Relaxed structures: InAs0.375P0.625/CdS0.6875Se0.3125 on CdS0.6875Se0.3125(110)

Each layer is strained to the substrate's lattice, and an alloy is one quasirandom cell.

Bulk InAs0.375P0.625, strained in its (110) plane (InAs0.375P0.625), relaxed in r2SCAN+rVV10:
{"group": "Pm", "cell": {"a": 8.445, "b": 8.403, "c": 11.884, "beta": 90.0}, "sites": [["As", "1a", 0.3726, 0, 0.6231], ["As", "1a", 0.3737, 0, 0.1273], ["As", "1a", 0.8773, 0, 0.6228], ["As", "1b", 0.3728, 0.5, 0.6234], ["As", "2c", 0.6267, 0.2519, 0.8776], ["In", "1a", 0.1195, 0, 0.2536], ["In", "1a", 0.1246, 0, 0.756], ["In", "1a", 0.6251, 0, 0.7496], ["In", "1a", 0.6308, 0, 0.2519], ["In", "1b", 0.1193, 0.5, 0.752], ["In", "1b", 0.1247, 0.5, 0.2497], ["In", "1b", 0.6253, 0.5, 0.2481], ["In", "1b", 0.6307, 0.5, 0.7456], ["In", "2c", 0.3696, 0.2557, 0.001], ["In", "2c", 0.3745, 0.2503, 0.4926], ["In", "2c", 0.8757, 0.2557, 0.4965], ["In", "2c", 0.8801, 0.2503, 0.005], ["P", "1a", 0.8766, 0, 0.127], ["P", "1b", 0.3735, 0.5, 0.1276], ["P", "1b", 0.8765, 0.5, 0.1273], ["P", "1b", 0.8773, 0.5, 0.623], ["P", "2c", 0.123, 0.2518, 0.8771], ["P", "2c", 0.1233, 0.2518, 0.3731], ["P", "2c", 0.6269, 0.2518, 0.373]]}

A superlattice of the two layers (12 As, 32 Cd, 32 In, 20 P, 22 S and 10 Se atoms), relaxed in r2SCAN:
128
Lattice="8.4033 0 0 0 11.884 0 0 0 33.6889" pbc="T T T"
As 2.105 4.547 1.027
P 6.298 4.566 1.046
P 2.099 10.431 1.036
In 8.366 6.013 1.144
P 6.304 10.432 1.077
In 0 11.84 1.134
In 4.202 11.853 1.059
In 4.239 6.006 1.222
As 4.218 1.556 3.143
In 6.303 3.128 3.124
In 2.101 9.011 3.142
As 8.387 1.563 3.188
In 2.101 3.08 3.169
P 4.215 7.576 3.216
P 8.39 7.568 3.169
In 6.302 9.054 3.21
In 4.248 0.096 5.328
As 2.101 4.572 5.315
As 6.302 4.57 5.313
In 4.202 6.123 5.323
In 8.402 6.125 5.293
As 2.1 10.48 5.318
P 6.302 10.478 5.332
In 8.355 0.094 5.356
P 4.217 1.566 7.415
P 8.388 1.569 7.432
In 2.101 3.004 7.416
P 8.389 7.547 7.413
P 4.215 7.551 7.431
In 6.303 9.013 7.418
In 6.302 3.051 7.459
In 2.1 8.972 7.458
In 4.203 0.046 9.467
In 8.402 0.044 9.475
As 2.101 4.577 9.512
P 6.303 4.58 9.505
In 4.247 6.079 9.512
In 8.358 6.081 9.503
P 2.101 10.479 9.506
P 6.303 10.48 9.5
As 4.221 1.546 11.615
As 8.384 1.549 11.615
In 2.101 3.063 11.639
In 6.302 3.122 11.587
P 4.219 7.562 11.594
P 8.386 7.559 11.594
In 2.101 8.995 11.581
In 6.303 9.048 11.614
In 0 6.141 13.722
In 4.202 6.141 13.714
P 6.303 10.474 13.744
In 4.247 0.097 13.802
In 8.357 0.096 13.794
As 2.101 4.592 13.757
As 6.302 4.585 13.761
As 2.101 10.48 13.754
In 6.304 8.904 15.743
In 2.102 2.967 15.803
In 6.301 2.962 15.828
In 2.1 8.902 15.832
P 0.002 1.548 15.872
P 4.199 1.543 15.89
P 4.205 7.493 15.855
P 8.401 7.489 15.871
Cd 4.206 5.883 17.798
Cd 8.399 5.891 17.833
Cd 0.065 0.017 17.877
Cd 4.135 0.027 17.915
S 2.1 4.381 17.92
S 6.303 4.379 17.939
S 2.102 10.317 17.954
Se 6.3 10.344 17.955
S 4.191 1.448 20.048
S 0.01 1.454 19.991
Cd 2.1 2.902 20.017
Cd 6.303 2.877 20.02
S 0.015 7.241 20.018
S 4.186 7.245 19.967
Cd 6.302 8.649 19.997
Cd 2.101 8.711 19.957
Cd 4.199 5.788 22.04
Cd 0.002 11.851 22.037
Cd 4.199 0.006 22.144
S 2.096 4.362 22.095
S 6.308 4.358 22.098
Cd 0.004 5.821 22.133
Se 2.108 10.282 22.08
Se 6.294 10.285 22.069
Se 0.006 1.431 24.227
Cd 6.246 2.945 24.223
Cd 2.156 2.956 24.212
S 0.015 7.265 24.24
Se 4.189 7.276 24.218
Cd 6.366 8.763 24.214
S 4.195 1.434 24.251
Cd 2.04 8.815 24.269
S 2.096 4.36 26.331
S 6.309 4.355 26.341
Cd 8.402 5.811 26.337
S 2.109 10.293 26.34
Cd 4.146 11.835 26.334
Cd 4.205 5.776 26.383
Se 6.296 10.293 26.354
Cd 0.058 11.795 26.387
S 4.193 1.441 28.414
S 0.009 1.451 28.408
Cd 2.1 2.897 28.408
Cd 6.303 2.876 28.413
S 0.017 7.254 28.44
S 4.186 7.263 28.436
Cd 2.102 8.731 28.356
Cd 6.302 8.669 28.434
Cd 8.4 11.839 30.448
S 2.095 4.349 30.495
S 6.307 4.342 30.504
Cd 4.202 5.771 30.495
Se 2.108 10.285 30.484
Se 6.296 10.282 30.515
Cd 4.205 11.88 30.509
Cd 8.402 5.808 30.553
S 4.221 1.424 32.641
Se 8.385 1.453 32.635
Cd 2.168 2.979 32.648
S 8.393 7.324 32.639
Se 4.209 7.353 32.631
Cd 6.235 3.047 32.717
Cd 2.031 8.888 32.735
Cd 6.37 8.904 32.77
